Relaxed structures from a DFT study of the reaction Te (adatom) + Ge (top layer) → Te (top layer) + Ge (adatom) (an adatom's exchange into the top layer) on clean Si(001)-2×1, with its top layer of Ge

They can include metastable forms and reference structures, such as a clean host or a free molecule. Learned potentials proposed many of the starting structures, and made any amorphous part.

A slab (Ge16H32Si96Te), relaxed in r2SCAN+rVV10 with the first 64 atoms held:
145
Lattice="15.3748 0 0 0 15.3748 0 0 0 25" pbc="T T F"
H 1.922 0.789 6
H 5.766 0.789 6
H 9.609 0.789 6
H 13.453 0.789 6
H 1.922 3.055 6
H 5.766 3.055 6
H 9.609 3.055 6
H 13.453 3.055 6
H 1.922 4.633 6
H 5.766 4.633 6
H 9.609 4.633 6
H 13.453 4.633 6
H 1.922 6.899 6
H 5.766 6.899 6
H 9.609 6.899 6
H 13.453 6.899 6
H 1.922 8.476 6
H 5.766 8.476 6
H 9.609 8.476 6
H 13.453 8.476 6
H 1.922 10.742 6
H 5.766 10.742 6
H 9.609 10.742 6
H 13.453 10.742 6
H 1.922 12.32 6
H 5.766 12.32 6
H 9.609 12.32 6
H 13.453 12.32 6
H 1.922 14.586 6
H 5.766 14.586 6
H 9.609 14.586 6
H 13.453 14.586 6
Si 1.922 1.922 6.968
Si 5.766 1.922 6.968
Si 9.609 1.922 6.968
Si 13.453 1.922 6.968
Si 1.922 5.766 6.968
Si 5.766 5.766 6.968
Si 9.609 5.766 6.968
Si 13.453 5.766 6.968
Si 1.922 9.609 6.968
Si 5.766 9.609 6.968
Si 9.609 9.609 6.968
Si 13.453 9.609 6.968
Si 1.922 13.453 6.968
Si 5.766 13.453 6.968
Si 9.609 13.453 6.968
Si 13.453 13.453 6.968
Si 0 1.922 8.327
Si 3.844 1.922 8.327
Si 7.687 1.922 8.327
Si 11.531 1.922 8.327
Si 0 5.766 8.327
Si 3.844 5.766 8.327
Si 7.687 5.766 8.327
Si 11.531 5.766 8.327
Si 0 9.609 8.327
Si 3.844 9.609 8.327
Si 7.687 9.609 8.327
Si 11.531 9.609 8.327
Si 0 13.453 8.327
Si 3.844 13.453 8.327
Si 7.687 13.453 8.327
Si 11.531 13.453 8.327
Si 3.864 0.005 9.674
Si 7.681 0.003 9.674
Si 3.85 3.844 9.68
Si 7.634 3.844 9.685
Si 11.546 3.844 9.693
Si 15.324 3.844 9.684
Si 3.864 7.682 9.674
Si 7.681 7.684 9.674
Si 11.598 7.691 9.695
Si 15.359 7.691 9.696
Si 3.844 11.531 9.676
Si 7.637 11.531 9.674
Si 11.57 11.531 9.683
Si 15.33 11.531 9.691
Si 11.598 15.371 9.694
Si 15.359 15.371 9.696
Si 9.602 11.531 10.934
Si 9.642 0.006 10.962
Si 1.897 3.844 10.963
Si 9.579 3.844 10.973
Si 1.931 7.703 10.99
Si 9.642 7.682 10.962
Si 1.899 11.531 10.978
Si 1.931 15.359 10.99
Si 5.776 0.039 11.058
Si 5.735 3.843 11.111
Si 13.433 3.843 11.13
Si 5.776 7.647 11.058
Si 5.738 11.531 11.089
Si 13.441 11.531 11.145
Si 13.484 7.71 11.16
Si 13.483 15.352 11.161
Si 1.919 1.925 12.3
Si 9.612 1.917 12.315
Si 1.918 5.762 12.3
Si 9.612 5.771 12.316
Si 1.942 9.625 12.328
Si 9.627 9.626 12.275
Si 1.941 13.437 12.328
Si 9.626 13.437 12.276
Si 5.7 9.558 12.411
Si 5.699 13.503 12.413
Si 5.746 1.925 12.499
Si 13.475 1.919 12.531
Si 5.745 5.762 12.5
Si 13.474 5.768 12.532
Si 13.49 9.643 12.588
Si 13.489 13.419 12.589
Si 7.692 9.589 13.631
Si 7.691 13.468 13.633
Si 3.766 1.79 13.793
Si 11.469 1.801 13.799
Si 0.093 2.043 13.816
Si 7.735 2.061 13.783
Si 0.093 5.642 13.816
Si 7.735 5.621 13.785
Si 3.765 5.898 13.792
Si 11.469 5.891 13.801
Si 3.786 9.505 13.754
Si 11.43 9.512 13.833
Si 3.785 13.559 13.754
Si 11.429 13.555 13.834
Si 0.141 9.787 13.879
Si 0.14 13.274 13.88
Ge 8.616 0.043 14.622
Ge 2.918 3.844 14.604
Ge 10.596 3.846 14.609
Ge 8.617 7.639 14.621
Ge 0.986 7.697 14.597
Ge 0.986 15.363 14.597
Ge 10.537 11.533 14.771
Ge 3.584 11.532 14.964
Ge 7.882 11.528 14.973
Ge 10.998 0.008 15.416
Ge 0.54 3.842 15.424
Ge 8.205 3.841 15.395
Ge 3.368 7.714 15.375
Ge 10.998 7.685 15.415
Ge 3.367 15.349 15.376
Ge 0.831 11.53 15.535
Te 5.788 11.532 16.634

A slab (Ge16H32Si96Te), relaxed in r2SCAN+rVV10 with the first 64 atoms held:
145
Lattice="15.3748 0 0 0 15.3748 0 0 0 25" pbc="T T F"
H 1.922 0.789 6
H 5.766 0.789 6
H 9.609 0.789 6
H 13.453 0.789 6
H 1.922 3.055 6
H 5.766 3.055 6
H 9.609 3.055 6
H 13.453 3.055 6
H 1.922 4.633 6
H 5.766 4.633 6
H 9.609 4.633 6
H 13.453 4.633 6
H 1.922 6.899 6
H 5.766 6.899 6
H 9.609 6.899 6
H 13.453 6.899 6
H 1.922 8.476 6
H 5.766 8.476 6
H 9.609 8.476 6
H 13.453 8.476 6
H 1.922 10.742 6
H 5.766 10.742 6
H 9.609 10.742 6
H 13.453 10.742 6
H 1.922 12.32 6
H 5.766 12.32 6
H 9.609 12.32 6
H 13.453 12.32 6
H 1.922 14.586 6
H 5.766 14.586 6
H 9.609 14.586 6
H 13.453 14.586 6
Si 1.922 1.922 6.968
Si 5.766 1.922 6.968
Si 9.609 1.922 6.968
Si 13.453 1.922 6.968
Si 1.922 5.766 6.968
Si 5.766 5.766 6.968
Si 9.609 5.766 6.968
Si 13.453 5.766 6.968
Si 1.922 9.609 6.968
Si 5.766 9.609 6.968
Si 9.609 9.609 6.968
Si 13.453 9.609 6.968
Si 1.922 13.453 6.968
Si 5.766 13.453 6.968
Si 9.609 13.453 6.968
Si 13.453 13.453 6.968
Si 0 1.922 8.327
Si 3.844 1.922 8.327
Si 7.687 1.922 8.327
Si 11.531 1.922 8.327
Si 0 5.766 8.327
Si 3.844 5.766 8.327
Si 7.687 5.766 8.327
Si 11.531 5.766 8.327
Si 0 9.609 8.327
Si 3.844 9.609 8.327
Si 7.687 9.609 8.327
Si 11.531 9.609 8.327
Si 0 13.453 8.327
Si 3.844 13.453 8.327
Si 7.687 13.453 8.327
Si 11.531 13.453 8.327
Si 3.85 0.003 9.674
Si 7.667 0.005 9.674
Si 3.898 3.844 9.685
Si 7.681 3.844 9.68
Si 11.582 3.843 9.684
Si 15.36 3.844 9.693
Si 3.85 7.684 9.674
Si 7.667 7.682 9.674
Si 11.547 7.691 9.696
Si 15.308 7.691 9.694
Si 3.894 11.531 9.674
Si 7.687 11.531 9.676
Si 11.576 11.531 9.691
Si 15.336 11.531 9.683
Si 11.547 15.371 9.696
Si 15.308 15.372 9.695
Si 1.929 11.531 10.934
Si 1.889 0.006 10.962
Si 1.952 3.844 10.973
Si 9.634 3.843 10.963
Si 1.889 7.682 10.962
Si 9.6 7.703 10.99
Si 9.632 11.531 10.978
Si 9.6 15.359 10.99
Si 5.755 0.04 11.058
Si 5.796 3.844 11.111
Si 13.473 3.844 11.13
Si 5.755 7.648 11.058
Si 5.793 11.531 11.089
Si 13.465 11.531 11.145
Si 13.422 7.71 11.161
Si 13.422 15.353 11.16
Si 1.919 1.917 12.315
Si 9.613 1.925 12.3
Si 1.919 5.771 12.315
Si 9.612 5.762 12.3
Si 1.905 9.626 12.276
Si 9.591 9.625 12.328
Si 1.905 13.437 12.275
Si 9.59 13.437 12.329
Si 5.832 9.559 12.413
Si 5.831 13.504 12.412
Si 5.786 1.925 12.5
Si 13.432 1.919 12.532
Si 5.786 5.763 12.499
Si 13.431 5.768 12.531
Si 13.418 9.643 12.589
Si 13.416 13.42 12.587
Si 3.84 9.593 13.633
Si 3.839 13.472 13.632
Si 0.062 1.796 13.801
Si 7.766 1.789 13.792
Si 11.438 2.045 13.816
Si 3.796 2.066 13.785
Si 3.796 5.625 13.784
Si 11.438 5.644 13.815
Si 0.062 5.886 13.799
Si 7.766 5.897 13.793
Si 0.102 9.507 13.834
Si 7.746 9.503 13.754
Si 0.102 13.55 13.832
Si 7.745 13.557 13.754
Si 11.392 9.788 13.88
Si 11.391 13.276 13.879
Ge 2.914 0.047 14.621
Ge 0.935 3.841 14.609
Ge 8.614 3.843 14.604
Ge 2.915 7.643 14.622
Ge 10.546 7.699 14.597
Ge 10.545 15.365 14.597
Ge 0.993 11.529 14.77
Ge 3.649 11.533 14.973
Ge 7.945 11.53 14.965
Ge 0.533 0.002 15.415
Ge 3.326 3.846 15.395
Ge 10.991 3.845 15.423
Ge 0.532 7.679 15.415
Ge 8.165 7.713 15.376
Ge 8.164 15.348 15.375
Ge 10.703 11.532 15.535
Te 5.744 11.53 16.633

A slab (Ge16H32Si96Te), relaxed in r2SCAN+rVV10 with the first 64 atoms held:
145
Lattice="15.3748 0 0 0 15.3748 0 0 0 25" pbc="T T F"
H 1.922 0.789 6
H 5.766 0.789 6
H 9.609 0.789 6
H 13.453 0.789 6
H 1.922 3.055 6
H 5.766 3.055 6
H 9.609 3.055 6
H 13.453 3.055 6
H 1.922 4.633 6
H 5.766 4.633 6
H 9.609 4.633 6
H 13.453 4.633 6
H 1.922 6.899 6
H 5.766 6.899 6
H 9.609 6.899 6
H 13.453 6.899 6
H 1.922 8.476 6
H 5.766 8.476 6
H 9.609 8.476 6
H 13.453 8.476 6
H 1.922 10.742 6
H 5.766 10.742 6
H 9.609 10.742 6
H 13.453 10.742 6
H 1.922 12.32 6
H 5.766 12.32 6
H 9.609 12.32 6
H 13.453 12.32 6
H 1.922 14.586 6
H 5.766 14.586 6
H 9.609 14.586 6
H 13.453 14.586 6
Si 1.922 1.922 6.968
Si 5.766 1.922 6.968
Si 9.609 1.922 6.968
Si 13.453 1.922 6.968
Si 1.922 5.766 6.968
Si 5.766 5.766 6.968
Si 9.609 5.766 6.968
Si 13.453 5.766 6.968
Si 1.922 9.609 6.968
Si 5.766 9.609 6.968
Si 9.609 9.609 6.968
Si 13.453 9.609 6.968
Si 1.922 13.453 6.968
Si 5.766 13.453 6.968
Si 9.609 13.453 6.968
Si 13.453 13.453 6.968
Si 0 1.922 8.327
Si 3.844 1.922 8.327
Si 7.687 1.922 8.327
Si 11.531 1.922 8.327
Si 0 5.766 8.327
Si 3.844 5.766 8.327
Si 7.687 5.766 8.327
Si 11.531 5.766 8.327
Si 0 9.609 8.327
Si 3.844 9.609 8.327
Si 7.687 9.609 8.327
Si 11.531 9.609 8.327
Si 0 13.453 8.327
Si 3.844 13.453 8.327
Si 7.687 13.453 8.327
Si 11.531 13.453 8.327
Si 3.859 0.004 9.694
Si 7.636 0.003 9.697
Si 11.518 0.005 9.704
Si 15.314 0.001 9.687
Si 3.888 3.835 9.673
Si 7.678 3.84 9.68
Si 11.606 3.829 9.666
Si 15.371 3.842 9.682
Si 3.854 7.693 9.676
Si 7.643 7.691 9.676
Si 11.574 7.704 9.662
Si 15.333 7.69 9.683
Si 3.887 11.531 9.685
Si 7.669 11.524 9.692
Si 11.562 11.523 9.701
Si 15.353 11.532 9.683
Si 9.66 3.784 10.925
Si 9.62 7.71 10.915
Si 1.892 0.003 10.965
Si 9.562 0.028 11.02
Si 1.951 3.843 10.967
Si 1.905 7.684 10.968
Si 1.935 11.535 10.962
Si 9.611 11.513 11.008
Si 5.745 0.017 11.141
Si 13.415 0.009 11.125
Si 5.776 3.815 11.095
Si 13.49 3.836 11.112
Si 5.74 7.696 11.099
Si 13.44 7.694 11.116
Si 5.782 11.541 11.123
Si 13.468 11.542 11.122
Si 9.716 5.755 12.129
Si 1.911 1.923 12.306
Si 1.949 5.763 12.309
Si 1.908 9.612 12.294
Si 9.591 13.449 12.324
Si 1.911 13.455 12.301
Si 9.552 1.952 12.391
Si 5.737 5.753 12.437
Si 9.573 9.555 12.359
Si 13.43 1.928 12.528
Si 13.483 5.764 12.492
Si 5.724 9.611 12.511
Si 13.455 9.619 12.516
Si 5.752 13.46 12.525
Si 13.438 13.462 12.522
Si 5.78 1.936 12.56
Si 7.841 5.72 13.441
Si 11.476 5.598 13.727
Si 0.058 1.796 13.794
Si 3.762 2.059 13.795
Si 11.445 2.101 13.829
Si 3.803 5.63 13.809
Si 0.091 5.885 13.783
Si 0.071 9.48 13.797
Si 7.68 9.552 13.85
Si 3.742 9.744 13.793
Si 11.465 9.772 13.817
Si 3.755 13.33 13.796
Si 11.44 13.369 13.805
Si 0.062 13.585 13.796
Si 7.737 13.618 13.818
Si 7.74 1.932 13.924
Ge 2.898 0.01 14.606
Ge 10.573 0.054 14.617
Ge 0.94 3.837 14.61
Ge 2.92 7.677 14.601
Ge 10.745 7.665 14.576
Ge 0.926 11.536 14.605
Ge 8.619 11.591 14.662
Ge 8.452 4.029 14.988
Ge 8.28 7.48 14.956
Ge 0.516 0.004 15.406
Ge 8.203 0.04 15.418
Ge 3.328 3.842 15.421
Ge 10.983 3.906 15.431
Ge 0.532 7.677 15.401
Ge 3.308 11.537 15.413
Ge 11.009 11.568 15.422
Te 7.512 5.805 16.843

A slab (Ge16H32Si96Te), relaxed in r2SCAN+rVV10 with the first 64 atoms held:
145
Lattice="15.3748 0 0 0 15.3748 0 0 0 25" pbc="T T F"
H 1.922 0.789 6
H 5.766 0.789 6
H 9.609 0.789 6
H 13.453 0.789 6
H 1.922 3.055 6
H 5.766 3.055 6
H 9.609 3.055 6
H 13.453 3.055 6
H 1.922 4.633 6
H 5.766 4.633 6
H 9.609 4.633 6
H 13.453 4.633 6
H 1.922 6.899 6
H 5.766 6.899 6
H 9.609 6.899 6
H 13.453 6.899 6
H 1.922 8.476 6
H 5.766 8.476 6
H 9.609 8.476 6
H 13.453 8.476 6
H 1.922 10.742 6
H 5.766 10.742 6
H 9.609 10.742 6
H 13.453 10.742 6
H 1.922 12.32 6
H 5.766 12.32 6
H 9.609 12.32 6
H 13.453 12.32 6
H 1.922 14.586 6
H 5.766 14.586 6
H 9.609 14.586 6
H 13.453 14.586 6
Si 1.922 1.922 6.968
Si 5.766 1.922 6.968
Si 9.609 1.922 6.968
Si 13.453 1.922 6.968
Si 1.922 5.766 6.968
Si 5.766 5.766 6.968
Si 9.609 5.766 6.968
Si 13.453 5.766 6.968
Si 1.922 9.609 6.968
Si 5.766 9.609 6.968
Si 9.609 9.609 6.968
Si 13.453 9.609 6.968
Si 1.922 13.453 6.968
Si 5.766 13.453 6.968
Si 9.609 13.453 6.968
Si 13.453 13.453 6.968
Si 0 1.922 8.327
Si 3.844 1.922 8.327
Si 7.687 1.922 8.327
Si 11.531 1.922 8.327
Si 0 5.766 8.327
Si 3.844 5.766 8.327
Si 7.687 5.766 8.327
Si 11.531 5.766 8.327
Si 0 9.609 8.327
Si 3.844 9.609 8.327
Si 7.687 9.609 8.327
Si 11.531 9.609 8.327
Si 0 13.453 8.327
Si 3.844 13.453 8.327
Si 7.687 13.453 8.327
Si 11.531 13.453 8.327
Si 3.887 0 9.685
Si 7.669 0.007 9.692
Si 11.562 0.007 9.701
Si 15.353 -0.001 9.683
Si 3.854 3.838 9.676
Si 7.643 3.84 9.676
Si 11.574 3.827 9.663
Si 15.333 3.842 9.683
Si 3.888 7.696 9.673
Si 7.677 7.691 9.68
Si 11.606 7.702 9.666
Si 15.371 7.689 9.682
Si 3.859 11.528 9.694
Si 7.636 11.529 9.697
Si 11.518 11.526 9.704
Si 15.314 11.53 9.687
Si 9.619 3.821 10.915
Si 9.66 7.747 10.925
Si 9.611 0.018 11.008
Si 1.905 3.849 10.968
Si 1.951 7.689 10.967
Si 1.892 11.529 10.965
Si 9.562 11.503 11.019
Si 1.935 15.372 10.963
Si 5.74 3.835 11.099
Si 13.44 3.837 11.117
Si 5.776 7.716 11.095
Si 13.49 7.695 11.112
Si 5.745 11.514 11.141
Si 13.415 11.522 11.125
Si 5.782 15.365 11.123
Si 13.468 15.364 11.122
Si 9.716 5.776 12.129
Si 1.908 1.921 12.294
Si 1.948 5.769 12.309
Si 1.911 9.61 12.306
Si 1.911 13.452 12.301
Si 9.592 13.457 12.324
Si 9.573 1.975 12.36
Si 5.737 5.778 12.438
Si 9.552 9.578 12.391
Si 5.724 1.92 12.511
Si 13.455 1.911 12.515
Si 13.483 5.767 12.493
Si 13.429 9.603 12.527
Si 5.753 13.446 12.525
Si 13.438 13.443 12.524
Si 5.781 9.595 12.56
Si 7.841 5.81 13.44
Si 11.476 5.934 13.727
Si 3.742 1.789 13.793
Si 11.466 1.759 13.817
Si 0.071 2.047 13.796
Si 0.09 5.642 13.785
Si 3.802 5.904 13.81
Si 11.445 9.431 13.829
Si 3.762 9.474 13.794
Si 0.058 9.731 13.793
Si 0.062 13.316 13.797
Si 7.738 13.287 13.817
Si 11.439 13.538 13.805
Si 3.755 13.577 13.796
Si 7.68 1.978 13.851
Si 7.739 9.599 13.924
Ge 2.92 3.856 14.602
Ge 10.745 3.866 14.576
Ge 0.94 7.69 14.61
Ge 2.899 11.522 14.606
Ge 10.573 11.478 14.617
Ge 0.926 15.366 14.605
Ge 8.62 15.314 14.662
Ge 8.28 4.051 14.956
Ge 8.453 7.501 14.988
Ge 0.532 3.85 15.402
Ge 10.983 7.626 15.431
Ge 3.327 7.691 15.421
Ge 0.516 11.523 15.407
Ge 8.202 11.49 15.418
Ge 11.01 15.339 15.423
Ge 3.308 15.371 15.412
Te 7.515 5.724 16.844

A slab (Ge16H32Si96Te), relaxed in r2SCAN+rVV10 with the first 64 atoms held:
145
Lattice="15.3748 0 0 0 15.3748 0 0 0 25" pbc="T T F"
H 1.922 0.789 6
H 5.766 0.789 6
H 9.609 0.789 6
H 13.453 0.789 6
H 1.922 3.055 6
H 5.766 3.055 6
H 9.609 3.055 6
H 13.453 3.055 6
H 1.922 4.633 6
H 5.766 4.633 6
H 9.609 4.633 6
H 13.453 4.633 6
H 1.922 6.899 6
H 5.766 6.899 6
H 9.609 6.899 6
H 13.453 6.899 6
H 1.922 8.476 6
H 5.766 8.476 6
H 9.609 8.476 6
H 13.453 8.476 6
H 1.922 10.742 6
H 5.766 10.742 6
H 9.609 10.742 6
H 13.453 10.742 6
H 1.922 12.32 6
H 5.766 12.32 6
H 9.609 12.32 6
H 13.453 12.32 6
H 1.922 14.586 6
H 5.766 14.586 6
H 9.609 14.586 6
H 13.453 14.586 6
Si 1.922 1.922 6.968
Si 5.766 1.922 6.968
Si 9.609 1.922 6.968
Si 13.453 1.922 6.968
Si 1.922 5.766 6.968
Si 5.766 5.766 6.968
Si 9.609 5.766 6.968
Si 13.453 5.766 6.968
Si 1.922 9.609 6.968
Si 5.766 9.609 6.968
Si 9.609 9.609 6.968
Si 13.453 9.609 6.968
Si 1.922 13.453 6.968
Si 5.766 13.453 6.968
Si 9.609 13.453 6.968
Si 13.453 13.453 6.968
Si 0 1.922 8.327
Si 3.844 1.922 8.327
Si 7.687 1.922 8.327
Si 11.531 1.922 8.327
Si 0 5.766 8.327
Si 3.844 5.766 8.327
Si 7.687 5.766 8.327
Si 11.531 5.766 8.327
Si 0 9.609 8.327
Si 3.844 9.609 8.327
Si 7.687 9.609 8.327
Si 11.531 9.609 8.327
Si 0 13.453 8.327
Si 3.844 13.453 8.327
Si 7.687 13.453 8.327
Si 11.531 13.453 8.327
Si 3.887 0 9.685
Si 15.352 0.001 9.683
Si 3.859 3.847 9.694
Si 7.636 3.846 9.698
Si 11.518 3.849 9.705
Si 15.314 3.845 9.687
Si 3.888 7.679 9.673
Si 7.678 7.683 9.681
Si 11.606 7.673 9.666
Si 15.371 7.686 9.682
Si 3.854 11.537 9.676
Si 7.644 11.535 9.676
Si 11.575 11.547 9.662
Si 15.333 11.533 9.684
Si 7.669 15.368 9.692
Si 11.562 15.367 9.701
Si 9.661 7.628 10.926
Si 9.62 11.554 10.914
Si 1.934 0.003 10.963
Si 1.892 3.846 10.965
Si 9.562 3.87 11.02
Si 1.951 7.686 10.967
Si 1.905 11.527 10.968
Si 9.61 15.356 11.008
Si 5.782 0.01 11.123
Si 13.468 0.01 11.122
Si 5.745 3.86 11.141
Si 13.415 3.852 11.125
Si 5.776 7.659 11.095
Si 13.49 7.679 11.112
Si 5.74 11.54 11.098
Si 13.44 11.538 11.117
Si 9.716 9.6 12.129
Si 1.91 1.923 12.301
Si 9.591 1.916 12.325
Si 1.911 5.766 12.306
Si 1.95 9.607 12.309
Si 1.908 13.455 12.294
Si 9.552 5.796 12.391
Si 5.737 9.596 12.437
Si 9.573 13.399 12.357
Si 5.752 1.929 12.525
Si 13.438 1.931 12.523
Si 13.43 5.772 12.528
Si 13.483 9.607 12.493
Si 5.724 13.455 12.511
Si 13.455 13.463 12.516
Si 5.78 5.78 12.56
Si 7.841 9.566 13.44
Si 11.478 9.441 13.73
Si 3.754 1.8 13.796
Si 11.44 1.835 13.806
Si 0.061 2.054 13.796
Si 7.736 2.087 13.819
Si 0.059 5.639 13.795
Si 3.762 5.903 13.795
Si 11.444 5.943 13.829
Si 3.804 9.474 13.809
Si 0.091 9.729 13.783
Si 0.071 13.323 13.797
Si 7.681 13.396 13.849
Si 3.742 13.589 13.793
Si 11.465 13.614 13.816
Si 7.739 5.775 13.924
Ge 0.926 0.004 14.605
Ge 2.899 3.855 14.606
Ge 10.573 3.896 14.616
Ge 0.94 7.68 14.609
Ge 2.921 11.521 14.602
Ge 10.744 11.508 14.577
Ge 8.62 0.061 14.663
Ge 8.45 7.874 14.987
Ge 8.279 11.324 14.957
Ge 3.307 0.006 15.413
Ge 11.01 0.035 15.423
Ge 0.516 3.847 15.406
Ge 8.203 3.885 15.418
Ge 3.328 7.687 15.421
Ge 10.981 7.747 15.431
Ge 0.533 11.52 15.402
Te 7.508 9.65 16.841

A slab (Ge16H32Si96Te), relaxed in r2SCAN+rVV10 with the first 64 atoms held:
145
Lattice="15.3748 0 0 0 15.3748 0 0 0 25" pbc="T T F"
H 1.922 0.789 6
H 5.766 0.789 6
H 9.609 0.789 6
H 13.453 0.789 6
H 1.922 3.055 6
H 5.766 3.055 6
H 9.609 3.055 6
H 13.453 3.055 6
H 1.922 4.633 6
H 5.766 4.633 6
H 9.609 4.633 6
H 13.453 4.633 6
H 1.922 6.899 6
H 5.766 6.899 6
H 9.609 6.899 6
H 13.453 6.899 6
H 1.922 8.476 6
H 5.766 8.476 6
H 9.609 8.476 6
H 13.453 8.476 6
H 1.922 10.742 6
H 5.766 10.742 6
H 9.609 10.742 6
H 13.453 10.742 6
H 1.922 12.32 6
H 5.766 12.32 6
H 9.609 12.32 6
H 13.453 12.32 6
H 1.922 14.586 6
H 5.766 14.586 6
H 9.609 14.586 6
H 13.453 14.586 6
Si 1.922 1.922 6.968
Si 5.766 1.922 6.968
Si 9.609 1.922 6.968
Si 13.453 1.922 6.968
Si 1.922 5.766 6.968
Si 5.766 5.766 6.968
Si 9.609 5.766 6.968
Si 13.453 5.766 6.968
Si 1.922 9.609 6.968
Si 5.766 9.609 6.968
Si 9.609 9.609 6.968
Si 13.453 9.609 6.968
Si 1.922 13.453 6.968
Si 5.766 13.453 6.968
Si 9.609 13.453 6.968
Si 13.453 13.453 6.968
Si 0 1.922 8.327
Si 3.844 1.922 8.327
Si 7.687 1.922 8.327
Si 11.531 1.922 8.327
Si 0 5.766 8.327
Si 3.844 5.766 8.327
Si 7.687 5.766 8.327
Si 11.531 5.766 8.327
Si 0 9.609 8.327
Si 3.844 9.609 8.327
Si 7.687 9.609 8.327
Si 11.531 9.609 8.327
Si 0 13.453 8.327
Si 3.844 13.453 8.327
Si 7.687 13.453 8.327
Si 11.531 13.453 8.327
Si 3.863 0.006 9.692
Si 7.644 0 9.685
Si 11.553 -0.001 9.683
Si 15.344 0.008 9.701
Si 3.888 3.84 9.676
Si 7.677 3.838 9.676
Si 11.573 3.842 9.684
Si 15.331 3.827 9.662
Si 3.853 7.691 9.681
Si 7.643 7.696 9.673
Si 11.535 7.689 9.683
Si 15.3 7.702 9.666
Si 0.013 11.526 9.705
Si 3.895 11.528 9.697
Si 7.672 11.528 9.694
Si 11.592 11.53 9.687
Si 1.911 3.82 10.914
Si 1.869 7.746 10.926
Si 1.922 0.018 11.007
Si 9.626 3.848 10.968
Si 9.58 7.688 10.967
Si 1.97 11.504 11.02
Si 9.639 11.529 10.965
Si 9.597 15.371 10.963
Si 5.791 3.835 11.098
Si 13.466 3.837 11.117
Si 5.755 7.716 11.095
Si 13.415 7.695 11.112
Si 5.787 11.515 11.141
Si 13.491 11.522 11.125
Si 5.749 15.365 11.123
Si 13.438 15.365 11.122
Si 1.814 5.773 12.13
Si 9.624 1.92 12.294
Si 9.581 5.768 12.31
Si 9.62 9.609 12.305
Si 1.94 13.458 12.325
Si 9.621 13.451 12.301
Si 1.959 1.974 12.356
Si 5.793 5.778 12.437
Si 1.979 9.578 12.391
Si 5.807 1.92 12.511
Si 13.452 1.912 12.516
Si 13.423 5.768 12.494
Si 13.476 9.603 12.528
Si 5.779 13.446 12.525
Si 13.468 13.444 12.523
Si 5.752 9.595 12.56
Si 3.69 5.808 13.441
Si 0.053 5.938 13.733
Si 0.068 1.764 13.814
Si 7.79 1.787 13.792
Si 3.85 1.979 13.848
Si 11.46 2.051 13.797
Si 11.44 5.645 13.784
Si 7.727 5.902 13.81
Si 0.087 9.434 13.829
Si 7.769 9.473 13.795
Si 11.472 9.734 13.794
Si 3.795 13.287 13.82
Si 11.47 13.32 13.796
Si 0.091 13.542 13.806
Si 7.777 13.576 13.796
Si 3.792 9.599 13.923
Ge 0.788 3.87 14.578
Ge 8.61 3.855 14.602
Ge 10.59 7.693 14.61
Ge 0.958 11.481 14.616
Ge 8.633 11.521 14.606
Ge 10.606 15.37 14.605
Ge 2.911 15.314 14.662
Ge 3.253 4.05 14.959
Ge 3.083 7.501 14.987
Ge 10.998 3.853 15.403
Ge 0.551 7.631 15.431
Ge 8.203 7.69 15.421
Ge 3.328 11.49 15.418
Ge 11.015 11.526 15.406
Ge 0.521 15.343 15.423
Ge 8.224 15.37 15.413
Te 4.027 5.724 16.839
